Relaxed structures from a DFT study of Sn substituting for Co at the Σ11 (113)[1-10] symmetric tilt grain boundary in fluorite CoSi2

They can include metastable forms and reference structures, such as a clean host or a free molecule. Learned potentials proposed many of the starting structures, and made any amorphous part.

A periodic cell (Co31Si64Sn), relaxed in r2SCAN:
96
Lattice="10.6311 0 0 0 10.6311 0 0 0 10.6311" pbc="T T T"
Si 1.296 1.334 1.329
Si 9.337 1.336 1.331
Si 1.316 4.003 1.335
Si 3.984 4.023 1.327
Si 6.647 4.024 1.332
Si 9.316 4.001 1.33
Si 1.319 6.632 1.33
Si 3.984 6.612 1.333
Si 6.65 6.612 1.326
Si 9.315 6.634 1.335
Si 1.295 9.302 1.331
Si 9.338 9.3 1.328
Si 3.809 1.511 1.507
Si 6.824 1.508 1.504
Si 3.811 9.126 1.503
Si 6.823 9.127 1.506
Co 2.64 0.002 2.672
Co 7.993 0.003 2.673
Co 0 2.667 2.661
Co 5.315 2.68 2.672
Co 2.652 5.318 2.662
Co 7.98 5.318 2.66
Co 0.001 7.969 2.661
Co 5.317 7.957 2.673
Si 1.316 1.34 3.998
Si 3.986 1.333 4.017
Si 6.646 1.337 4.02
Si 9.317 1.337 3.995
Si 1.328 3.99 3.985
Si 3.98 4.003 3.999
Si 6.653 4.001 3.994
Si 9.304 3.994 3.989
Si 1.326 6.645 3.989
Si 3.983 6.633 3.994
Si 6.651 6.634 3.999
Si 9.308 6.642 3.984
Si 1.319 9.295 3.994
Si 3.982 9.302 4.02
Si 6.651 9.3 4.017
Si 9.314 9.3 3.998
Co 0.002 0.002 5.313
Co 5.317 0.002 5.313
Co 2.652 2.667 5.314
Co 7.98 2.667 5.312
Co 0.001 5.318 5.313
Co 5.317 5.318 5.313
Co 2.653 7.969 5.313
Co 7.982 7.968 5.312
Si 1.319 1.335 6.628
Si 3.983 1.335 6.609
Si 6.651 1.333 6.606
Si 9.315 1.34 6.631
Si 1.326 3.993 6.641
Si 3.983 4.001 6.627
Si 6.651 4.002 6.631
Si 9.308 3.99 6.636
Si 1.329 6.642 6.637
Si 3.98 6.634 6.631
Si 6.654 6.632 6.627
Si 9.305 6.645 6.641
Si 1.317 9.299 6.631
Si 3.988 9.299 6.606
Si 6.648 9.302 6.609
Si 9.318 9.295 6.627
Co 2.641 0.001 7.953
Co 7.994 0.002 7.952
Co 0.001 2.666 7.965
Co 5.317 2.678 7.953
Co 2.653 5.317 7.965
Co 7.981 5.317 7.964
Co 0.002 7.968 7.964
Co 5.318 7.955 7.953
Si 3.811 1.509 9.12
Si 6.823 1.509 9.123
Si 3.81 9.126 9.122
Si 6.825 9.125 9.118
Si 1.295 1.335 9.298
Si 9.338 1.333 9.294
Si 1.318 4.001 9.291
Si 3.984 4.023 9.3
Si 6.65 4.022 9.293
Si 9.315 4.002 9.296
Si 1.317 6.634 9.295
Si 3.986 6.611 9.293
Si 6.65 6.612 9.299
Si 9.317 6.633 9.291
Si 1.297 9.299 9.295
Si 9.338 9.301 9.297
Co 0.001 0.002 10.628
Sn 5.317 0.002 10.628
Co 2.64 2.678 10.629
Co 7.991 2.678 10.628
Co 0.001 5.318 10.628
Co 5.317 5.318 10.628
Co 2.642 7.956 10.629
Co 7.994 7.958 10.628

A periodic cell (Co59Si120Sn), relaxed in r2SCAN with the first 26 atoms held:
180
Lattice="9.3966 6.233 0 -5.638 6.233 0 0 0 24.167" pbc="T T T"
Si -1.751 3.025 0.036
Si 1.753 2.995 0.038
Si 3.632 9.229 0.038
Si 0.128 9.258 0.036
Si -3.774 4.719 1.103
Si 3.744 4.719 1.103
Si 0.012 4.784 1.135
Si 1.891 11.017 1.135
Si -1.89 6.442 1.382
Si 5.627 6.442 1.382
Si 0.009 0.153 1.489
Si 1.889 6.386 1.489
Si 1.903 6.186 22.574
Si 3.783 12.419 22.574
Si -1.891 6.326 22.694
Si 5.626 6.326 22.694
Co -0.003 2.228 22.853
Co 1.876 8.461 22.853
Si -3.765 4.527 23.04
Si 3.752 4.527 23.04
Si -0.001 4.692 23.037
Si 1.878 10.925 23.037
Co -3.831 6.83 24.094
Co 3.687 6.83 24.094
Co 0.06 6.886 24.142
Co 7.578 6.886 24.142
Co 1.869 4.045 2.047
Co -1.871 4.109 2.021
Co 5.644 4.107 2.02
Co 3.751 10.277 2.044
Si 1.885 1.767 2.277
Si 0.002 8.031 2.275
Si 3.763 8.001 2.279
Si 7.52 8.033 2.274
Si -0.012 3.492 3.275
Si 3.768 3.482 3.254
Si 1.869 9.714 3.264
Si 5.653 9.719 3.253
Co -1.872 7.443 3.437
Co 5.646 7.444 3.438
Co 0.001 1.218 3.474
Co 1.88 7.445 3.469
Si -1.867 5.205 4.031
Si 1.878 5.197 4.029
Si 5.641 5.203 4.028
Si 3.766 11.432 4.023
Si -3.746 6.884 4.704
Si -0.004 6.892 4.719
Si 3.77 6.878 4.698
Si 7.515 6.896 4.718
Co -3.744 4.632 5.214
Co 0.002 4.64 5.241
Co 3.76 4.625 5.215
Co 1.882 10.865 5.215
Si 0.005 2.339 5.531
Si -1.869 8.555 5.523
Si 1.883 8.561 5.529
Si 5.649 8.562 5.517
Si 5.636 4.044 6.379
Si -1.876 4.078 6.414
Si 1.885 4.058 6.4
Si 3.773 10.275 6.362
Co 1.891 1.758 6.707
Co 0.003 7.99 6.734
Co 3.771 7.974 6.702
Co 7.52 8.019 6.741
Si 7.537 5.772 7.148
Si -3.735 5.75 7.188
Si 0.013 5.739 7.229
Si 3.749 5.733 7.193
Si 0.012 1.218 7.902
Si -1.88 7.429 7.937
Si 1.891 7.403 7.9
Si 5.649 7.436 7.92
Co 5.641 5.178 8.427
Co 3.791 11.409 8.405
Co -1.874 5.203 8.493
Co 1.892 5.168 8.479
Si 1.905 2.87 8.648
Si 3.794 9.09 8.631
Si -1.876 2.924 8.694
Si -0.025 9.097 8.7
Si 1.866 10.686 9.293
Si -3.694 4.614 9.643
Si 3.833 4.581 9.625
Si -0.053 4.651 9.651
Co 1.915 8.52 9.937
Co 0.035 2.37 9.977
Co -1.882 8.531 10.004
Co 5.614 8.563 10.005
Si 0.127 0.131 10.284
Si 5.554 6.252 10.372
Si 1.873 6.269 10.469
Si -1.877 6.156 10.605
Co 3.666 10.347 10.725
Co 1.902 4.013 10.758
Si 3.761 7.791 10.94
Si 0.012 7.919 10.945
Si 7.538 8.125 10.947
Si 1.906 1.596 10.953
Sn 7.517 5.517 12.047
Co 0.077 5.673 12.01
Si 0.155 3.321 12.127
Si 3.686 3.266 12.119
Co 3.717 5.625 12.084
Co -3.849 5.672 12.086
Si 2.016 9.148 12.108
Si 5.418 9.566 12.111
Si 1.882 1.552 13.213
Si 3.728 7.721 13.22
Si 0.011 7.752 13.197
Si 7.529 7.988 13.2
Si -1.885 6.065 13.48
Si 1.877 6.073 13.587
Si 5.494 6.144 13.732
Si -5.547 6.222 13.775
Co -1.874 8.397 14.121
Co 5.613 8.442 14.117
Co 0.011 2.266 14.157
Co 1.882 8.398 14.198
Si 3.743 4.44 14.43
Si -3.762 4.493 14.42
Si -0.01 4.535 14.408
Si 1.863 10.573 14.702
Si -1.896 2.807 15.413
Si 1.903 2.776 15.409
Si -0.036 8.976 15.407
Si 3.775 8.998 15.426
Co 1.879 5.044 15.601
Co 5.612 5.041 15.642
Co -1.892 5.076 15.564
Co 3.755 11.287 15.646
Si -0.003 1.094 16.175
Si -1.885 7.303 16.161
Si 1.874 7.281 16.193
Si 5.635 7.308 16.169
Si -0.011 5.612 16.838
Si -3.748 5.615 16.881
Si 3.741 5.603 16.896
Si 7.505 5.64 16.901
Co 1.879 1.634 17.366
Co -0.008 7.856 17.372
Co 3.761 7.858 17.374
Co 7.509 7.882 17.354
Si 1.88 3.931 17.674
Si 5.621 3.915 17.702
Si -1.889 3.953 17.665
Si 3.763 10.154 17.7
Si -0.004 2.206 18.54
Si 1.877 8.431 18.544
Si -1.884 8.426 18.555
Si 5.639 8.431 18.557
Co -0.005 4.511 18.834
Co -3.756 4.495 18.881
Co 3.75 4.489 18.892
Co 1.875 10.74 18.854
Si 3.751 6.746 19.361
Si -3.766 6.752 19.355
Si 0.003 6.751 19.36
Si 7.521 6.757 19.354
Si -1.873 5.065 20.064
Si 1.867 5.063 20.06
Si 5.639 5.065 20.069
Si 3.754 11.298 20.062
Co -0.001 1.076 20.6
Co -1.879 7.295 20.609
Co 1.878 7.305 20.605
Co 5.64 7.298 20.607
Si 3.761 3.345 20.847
Si -0.01 3.391 20.775
Si 1.872 9.617 20.782
Si 5.644 9.584 20.843
Si 1.95 1.625 21.777
Si -0.081 7.879 21.796
Si 3.829 7.859 21.777
Si 7.438 7.881 21.795
Co 1.849 3.908 22.09
Co -1.854 3.96 22.103
Co 5.662 3.959 22.105
Co 3.73 10.142 22.09

A periodic cell (Co59Si120Sn), relaxed in r2SCAN with the first 26 atoms held:
180
Lattice="9.3966 6.233 0 -5.638 6.233 0 0 0 24.167" pbc="T T T"
Si -1.751 3.025 0.036
Si 1.753 2.995 0.038
Si 3.632 9.229 0.038
Si 0.128 9.258 0.036
Si -3.774 4.719 1.103
Si 3.744 4.719 1.103
Si 0.012 4.784 1.135
Si 1.891 11.017 1.135
Si -1.89 6.442 1.382
Si 5.627 6.442 1.382
Si 0.009 0.153 1.489
Si 1.889 6.386 1.489
Si 1.903 6.186 22.574
Si 3.783 12.419 22.574
Si -1.891 6.326 22.694
Si 5.626 6.326 22.694
Co -0.003 2.228 22.853
Co 1.876 8.461 22.853
Si -3.765 4.527 23.04
Si 3.752 4.527 23.04
Si -0.001 4.692 23.037
Si 1.878 10.925 23.037
Co -3.831 6.83 24.094
Co 3.687 6.83 24.094
Co 0.06 6.886 24.142
Co 7.578 6.886 24.142
Co 1.869 4.043 2.047
Co -1.874 4.107 2.025
Co 5.644 4.106 2.025
Co 3.748 10.277 2.048
Si 1.879 1.765 2.285
Si -0.006 8.03 2.278
Si 3.76 7.998 2.277
Si 7.516 8.03 2.28
Si -0.014 3.481 3.272
Si 3.766 3.48 3.256
Si 1.867 9.72 3.274
Si 5.644 9.717 3.26
Co -1.879 7.438 3.444
Co 5.638 7.44 3.44
Co -0.004 1.209 3.478
Co 1.873 7.447 3.468
Si -1.888 5.198 4.04
Si 1.871 5.192 4.033
Si 5.638 5.199 4.037
Si 3.753 11.425 4.034
Si -3.756 6.879 4.722
Si -0.01 6.883 4.723
Si 3.759 6.873 4.704
Si 7.505 6.884 4.723
Co -3.767 4.623 5.228
Co -0.01 4.625 5.231
Co 3.755 4.621 5.219
Co 1.874 10.864 5.24
Si -0.011 2.325 5.542
Si -1.888 8.553 5.533
Si 1.871 8.562 5.526
Si 5.636 8.552 5.525
Si -1.89 4.044 6.405
Si 1.874 4.029 6.392
Si 5.627 4.053 6.404
Si 3.754 10.287 6.408
Co 1.868 1.745 6.73
Co -0.01 7.994 6.733
Co 3.755 7.979 6.704
Co 7.506 7.985 6.735
Si -3.784 5.731 7.219
Si -0.021 5.737 7.204
Si 3.752 5.731 7.197
Si 7.527 5.734 7.225
Si -0.009 1.179 7.925
Si -1.889 7.421 7.927
Si 1.875 7.437 7.883
Si 5.623 7.421 7.926
Co -1.9 5.173 8.449
Co 1.864 5.157 8.421
Co 5.629 5.179 8.457
Co 3.753 11.397 8.493
Si 3.765 9.09 8.646
Si -1.908 2.885 8.707
Si 1.861 2.879 8.713
Si -0.002 9.125 8.701
Si -0.064 4.569 9.596
Si 3.782 4.556 9.591
Si 1.809 10.85 9.634
Si -3.693 4.598 9.668
Co -0.031 2.294 9.961
Co -1.885 8.524 9.956
Co 5.593 8.528 9.979
Co 1.91 8.572 9.977
Si 1.827 6.353 10.229
Si -0.002 0.04 10.492
Si -1.942 6.196 10.496
Si 5.673 6.163 10.512
Co 3.745 10.215 10.746
Si 1.866 1.603 10.921
Si 3.763 7.766 10.94
Si 0.008 7.906 10.905
Si 7.471 7.864 10.909
Co -0.217 5.769 11.913
Co -3.855 5.568 12.042
Co 7.624 5.677 12.03
Si -0.335 3.234 12.058
Si 4.136 3.237 12.078
Sn 1.896 4.488 12.05
Co 4.071 5.66 12.063
Si 2.006 9.512 12.111
Si 5.527 9.467 12.106
Si 1.88 1.508 13.167
Si 3.792 7.74 13.216
Si 0.008 7.763 13.189
Si 7.519 7.77 13.189
Si -1.91 6.081 13.501
Si 5.707 6.088 13.589
Si 3.775 12.358 13.573
Si 1.908 6.275 13.892
Co -0.003 2.217 14.133
Co -1.87 8.419 14.134
Co 5.649 8.423 14.138
Co 1.899 8.475 14.135
Si -3.751 4.488 14.369
Si 1.898 10.749 14.394
Si 3.818 4.438 14.53
Si -0.028 4.432 14.563
Si -1.892 2.777 15.389
Si 1.89 2.758 15.384
Si 0.016 9.013 15.394
Si 3.786 9.026 15.393
Co -1.893 5.072 15.579
Co 5.673 5.061 15.619
Co 3.774 11.299 15.577
Co 1.891 5.041 15.672
Si 0.007 1.079 16.141
Si -1.873 7.311 16.154
Si 1.892 7.332 16.209
Si 5.645 7.31 16.16
Si 7.547 5.625 16.85
Si -3.759 5.607 16.857
Si -0.015 5.628 16.877
Si 3.789 5.616 16.901
Co 1.885 1.624 17.356
Co 0.003 7.874 17.359
Co 3.772 7.875 17.361
Co 7.528 7.874 17.353
Si -1.885 3.941 17.661
Si 1.892 3.91 17.697
Si 5.644 3.936 17.681
Si 3.772 10.176 17.657
Si 0.007 2.202 18.532
Si -1.876 8.43 18.544
Si 1.888 8.443 18.545
Si 5.651 8.432 18.546
Co 0 4.506 18.842
Co 1.892 10.747 18.838
Co -3.753 4.496 18.871
Co 3.768 4.492 18.888
Si -3.761 6.751 19.349
Si 7.527 6.758 19.345
Si 0.009 6.753 19.352
Si 3.758 6.753 19.352
Si -1.872 5.063 20.06
Si 1.877 5.064 20.058
Si 5.654 5.066 20.062
Si 3.762 11.296 20.056
Co 0.004 1.074 20.598
Co -1.875 7.297 20.602
Co 1.882 7.31 20.601
Co 5.643 7.299 20.602
Si 3.766 3.347 20.844
Si -0.007 3.387 20.776
Si 1.876 9.626 20.776
Si 5.645 9.586 20.836
Si 1.953 1.625 21.775
Si -0.079 7.881 21.793
Si 3.834 7.86 21.776
Si 7.44 7.88 21.792
Co 1.85 3.909 22.089
Co -1.855 3.961 22.102
Co 5.664 3.961 22.102
Co 3.73 10.142 22.088

A periodic cell (Co59Si120Sn), relaxed in r2SCAN with the first 26 atoms held:
180
Lattice="9.3966 6.233 0 -5.638 6.233 0 0 0 24.167" pbc="T T T"
Si -1.751 3.025 0.036
Si 1.753 2.995 0.038
Si 3.632 9.229 0.038
Si 0.128 9.258 0.036
Si -3.774 4.719 1.103
Si 3.744 4.719 1.103
Si 0.012 4.784 1.135
Si 1.891 11.017 1.135
Si -1.89 6.442 1.382
Si 5.627 6.442 1.382
Si 0.009 0.153 1.489
Si 1.889 6.386 1.489
Si 1.903 6.186 22.574
Si 3.783 12.419 22.574
Si -1.891 6.326 22.694
Si 5.626 6.326 22.694
Co -0.003 2.228 22.853
Co 1.876 8.461 22.853
Si -3.765 4.527 23.04
Si 3.752 4.527 23.04
Si -0.001 4.692 23.037
Si 1.878 10.925 23.037
Co -3.831 6.83 24.094
Co 3.687 6.83 24.094
Co 0.06 6.886 24.142
Co 7.578 6.886 24.142
Co 1.87 4.043 2.045
Co -1.874 4.107 2.024
Co 5.644 4.109 2.025
Co 3.749 10.282 2.054
Si 1.881 1.765 2.282
Si 0 8.033 2.273
Si 3.765 8.005 2.278
Si 7.519 8.029 2.277
Si -0.017 3.474 3.267
Si 3.771 3.482 3.253
Si 1.868 9.739 3.278
Si 5.648 9.726 3.271
Co -1.874 7.439 3.445
Co 5.646 7.445 3.445
Co -0.002 1.206 3.477
Co 1.879 7.454 3.476
Si -1.88 5.195 4.031
Si 1.876 5.209 4.004
Si 5.645 5.204 4.032
Si 3.762 11.42 4.051
Si -3.752 6.859 4.694
Si -0.001 6.89 4.706
Si 3.769 6.899 4.689
Si 7.508 6.888 4.732
Co -0.007 4.61 5.238
Co 3.755 4.627 5.228
Co -3.74 4.629 5.255
Co 1.871 10.881 5.264
Si -0.026 2.282 5.543
Si -1.87 8.535 5.515
Si 1.888 8.586 5.499
Si 5.672 8.562 5.527
Si 1.875 3.867 6.206
Si -1.892 4.018 6.448
Si 5.646 4.057 6.433
Si 3.766 10.322 6.427
Co 1.882 1.681 6.725
Co -0.014 8.03 6.74
Co 3.793 8.036 6.703
Co 7.517 7.972 6.778
Si -0.212 5.803 7.091
Si 4.002 5.836 7.078
Si -3.756 5.682 7.28
Si 7.515 5.708 7.281
Si 1.899 7.742 7.856
Si -0.022 1.138 7.955
Si -1.875 7.409 7.97
Si 5.661 7.437 7.992
Sn 1.913 5.262 8.469
Co 3.756 11.385 8.537
Co -1.84 5.164 8.569
Co 5.606 5.159 8.577
Si 1.873 2.588 8.726
Si 3.815 9.092 8.705
Si -1.873 2.864 8.752
Si -0.035 9.099 8.764
Si -3.692 4.592 9.711
Si 1.819 10.796 9.699
Co 0.024 2.282 10.033
Si -0.3 4.506 10.034
Co 1.899 8.444 10.032
Co 5.64 8.508 10.042
Si 4.084 4.472 10.07
Co -1.913 8.448 10.062
Si 9.367 6.248 10.536
Co 1.89 4.057 10.62
Si -1.935 6.149 10.704
Si 5.715 6.177 10.67
Co 3.753 10.206 10.796
Si 1.85 1.549 11.039
Si 1.873 6.284 11.025
Si 3.799 7.779 10.993
Si -0.014 7.886 10.998
Si 7.532 7.913 11
Co -3.848 5.607 12.096
Co -0.015 5.596 12.146
Co 7.593 5.643 12.054
Si 0.104 3.199 12.176
Si 3.614 3.172 12.181
Co 3.757 5.542 12.167
Si 2.009 9.481 12.152
Si 5.518 9.468 12.154
Si -0.01 7.787 13.236
Si 7.537 7.767 13.231
Si 1.855 1.464 13.288
Si 3.763 7.715 13.258
Si -1.898 6.05 13.558
Si 5.671 6.053 13.551
Si 3.737 12.329 13.624
Si 1.868 6.117 13.674
Co 0.004 2.201 14.192
Co -1.9 8.379 14.171
Co 1.886 8.429 14.162
Co 5.64 8.387 14.151
Si -3.763 4.453 14.418
Si -0.007 4.481 14.429
Si 3.757 4.452 14.433
Si 1.878 10.708 14.418
Si -1.892 2.768 15.4
Si 1.881 2.771 15.421
Si -0.008 9.001 15.399
Si 3.768 8.996 15.406
Co -1.894 5.042 15.593
Co 1.879 5.04 15.625
Co 5.639 5.04 15.589
Co 3.76 11.27 15.608
Si 0 1.053 16.179
Si -1.884 7.281 16.184
Si 1.88 7.297 16.174
Si 5.636 7.284 16.168
Si -0.011 5.607 16.845
Si 7.513 5.604 16.845
Si -3.76 5.595 16.872
Si 3.766 5.597 16.866
Co 1.879 1.618 17.378
Co -0.002 7.858 17.363
Co 3.761 7.853 17.37
Co 7.514 7.853 17.364
Si -1.888 3.923 17.669
Si 1.883 3.919 17.68
Si 5.632 3.926 17.669
Si 3.762 10.153 17.671
Si -0.004 2.196 18.54
Si 1.879 8.429 18.537
Si 5.64 8.421 18.55
Si -1.877 8.423 18.552
Co -0.003 4.503 18.837
Co 1.879 10.735 18.837
Co -3.759 4.483 18.879
Co 3.76 4.486 18.877
Si -3.767 6.739 19.359
Si 0.006 6.745 19.352
Si 3.752 6.741 19.355
Si 7.523 6.743 19.354
Si -1.874 5.058 20.061
Si 1.873 5.057 20.055
Si 5.645 5.058 20.059
Si 3.753 11.289 20.056
Co -0.001 1.069 20.602
Co -1.877 7.292 20.604
Co 1.879 7.302 20.601
Co 5.64 7.291 20.604
Si 3.764 3.346 20.84
Si -0.008 3.384 20.775
Si 1.872 9.618 20.775
Si 5.643 9.578 20.841
Si 1.951 1.623 21.777
Si -0.08 7.878 21.794
Si 3.83 7.857 21.775
Si 7.437 7.877 21.795
Co 1.85 3.908 22.088
Co -1.855 3.958 22.103
Co 5.662 3.958 22.103
Co 3.729 10.14 22.09

A periodic cell (Co59Si120Sn), relaxed in r2SCAN with the first 26 atoms held:
180
Lattice="9.3966 6.233 0 -5.638 6.233 0 0 0 24.167" pbc="T T T"
Si -1.751 3.025 0.036
Si 1.753 2.995 0.038
Si 3.632 9.229 0.038
Si 0.128 9.258 0.036
Si -3.774 4.719 1.103
Si 3.744 4.719 1.103
Si 0.012 4.784 1.135
Si 1.891 11.017 1.135
Si -1.89 6.442 1.382
Si 5.627 6.442 1.382
Si 0.009 0.153 1.489
Si 1.889 6.386 1.489
Si 1.903 6.186 22.574
Si 3.783 12.419 22.574
Si -1.891 6.326 22.694
Si 5.626 6.326 22.694
Co -0.003 2.228 22.853
Co 1.876 8.461 22.853
Si -3.765 4.527 23.04
Si 3.752 4.527 23.04
Si -0.001 4.692 23.037
Si 1.878 10.925 23.037
Co -3.831 6.83 24.094
Co 3.687 6.83 24.094
Co 0.06 6.886 24.142
Co 7.578 6.886 24.142
Co 1.87 4.044 2.047
Co -1.873 4.107 2.022
Co 5.644 4.107 2.023
Co 3.749 10.276 2.046
Si 1.881 1.766 2.279
Si -0.001 8.031 2.276
Si 3.76 7.999 2.279
Si 7.514 8.031 2.275
Si -0.014 3.486 3.273
Si 3.768 3.486 3.26
Si 1.866 9.719 3.274
Si 5.646 9.717 3.258
Co -1.875 7.443 3.439
Co 5.64 7.442 3.44
Co -0.006 1.214 3.47
Co 1.876 7.446 3.472
Si -1.882 5.202 4.035
Si 1.875 5.195 4.031
Si 5.638 5.201 4.037
Si 3.753 11.427 4.03
Si -3.755 6.876 4.697
Si -0.008 6.89 4.724
Si 3.763 6.879 4.706
Si 7.507 6.888 4.722
Co -3.763 4.626 5.223
Co -0.007 4.634 5.234
Co 3.758 4.629 5.227
Co 1.875 10.867 5.235
Si -0.012 2.331 5.529
Si -1.876 8.557 5.523
Si 1.874 8.564 5.533
Si 5.637 8.555 5.526
Si -1.889 4.055 6.403
Si 1.876 4.053 6.391
Si 5.633 4.061 6.409
Si 3.756 10.285 6.399
Co 1.874 1.744 6.689
Co -0.003 8 6.737
Co 3.756 7.981 6.706
Co 7.508 7.993 6.735
Si -3.778 5.736 7.207
Si 0 5.744 7.211
Si 3.752 5.739 7.214
Si 7.522 5.739 7.216
Si -0.001 1.184 7.901
Si -1.891 7.42 7.905
Si 1.879 7.429 7.916
Si 5.628 7.425 7.929
Co -1.896 5.184 8.451
Co 1.872 5.177 8.454
Co 5.641 5.187 8.465
Co 3.75 11.403 8.469
Si 1.879 2.865 8.624
Si 3.761 9.092 8.649
Si -1.895 2.898 8.698
Si -0.005 9.133 8.704
Si -3.692 4.599 9.648
Si -0.079 4.611 9.603
Si 3.832 4.602 9.632
Si 1.807 10.842 9.639
Co 0.022 2.324 9.933
Co -1.913 8.512 9.95
Co 5.616 8.527 9.983
Co 1.902 8.561 9.98
Si -0.041 0.054 10.435
Si 1.847 6.303 10.399
Si -1.888 6.156 10.525
Si 5.667 6.163 10.545
Co 1.874 4.032 10.719
Co 3.756 10.251 10.74
Si 1.868 1.53 10.863
Si 3.767 7.787 10.921
Si 7.525 7.949 10.916
Si -0.015 7.956 10.918
Co -0.014 5.629 11.935
Si 0.123 3.2 12.022
Si 3.604 3.174 12.021
Co -3.847 5.611 12.019
Co 3.773 5.568 11.985
Co 7.606 5.65 11.996
Si 2.02 9.482 12.096
Si 5.504 9.474 12.085
Si 1.837 1.487 13.122
Si 1.864 6.11 13.136
Si -0.017 7.752 13.149
Si 7.556 7.776 13.145
Si 3.782 7.692 13.187
Si -1.953 6.078 13.403
Si 5.729 6.083 13.422
Si 3.744 12.325 13.548
Co 0.019 2.23 14.108
Si 4.033 4.416 14.073
Si -0.252 4.471 14.074
Co -1.913 8.381 14.075
Co 1.886 8.354 14.106
Co 5.654 8.382 14.083
Si -3.768 4.453 14.35
Si 1.895 10.674 14.358
Si -0.027 8.993 15.341
Si 3.803 9.001 15.346
Si 1.872 2.5 15.39
Si -1.88 2.762 15.353
Co 5.646 5.049 15.512
Co -1.884 5.059 15.507
Sn 1.905 5.074 15.504
Co 3.758 11.264 15.54
Si -0.024 1.028 16.127
Si -1.88 7.299 16.127
Si 5.674 7.323 16.111
Si 1.9 7.577 16.234
Si -3.762 5.552 16.82
Si 7.519 5.597 16.801
Si -0.212 5.682 16.958
Si 3.995 5.707 16.99
Co 7.525 7.854 17.328
Co 1.879 1.546 17.382
Co -0.008 7.891 17.351
Co 3.794 7.904 17.367
Si -1.902 3.901 17.635
Si 5.658 3.927 17.645
Si 3.769 10.189 17.646
Si 1.881 3.724 17.875
Si -0.023 2.149 18.543
Si -1.866 8.394 18.563
Si 5.669 8.428 18.551
Si 1.892 8.457 18.571
Co 0.007 4.49 18.811
Co 3.749 4.488 18.848
Co 1.879 10.754 18.817
Co -3.745 4.484 18.86
Si 7.52 6.752 19.345
Si -3.765 6.719 19.383
Si 0.013 6.753 19.365
Si 3.758 6.767 19.37
Si 3.757 11.289 20.046
Si -1.869 5.055 20.061
Si 1.873 5.077 20.081
Si 5.647 5.064 20.058
Co -0.004 1.068 20.604
Co -1.87 7.291 20.607
Co 1.881 7.312 20.596
Co 5.642 7.295 20.603
Si 3.77 3.347 20.839
Si -0.01 3.38 20.773
Si 1.874 9.638 20.776
Si 5.643 9.582 20.835
Si 1.951 1.623 21.775
Si -0.078 7.88 21.801
Si 3.834 7.863 21.781
Si 7.438 7.875 21.796
Co 1.851 3.908 22.082
Co -1.854 3.959 22.098
Co 5.661 3.963 22.096
Co 3.73 10.143 22.085
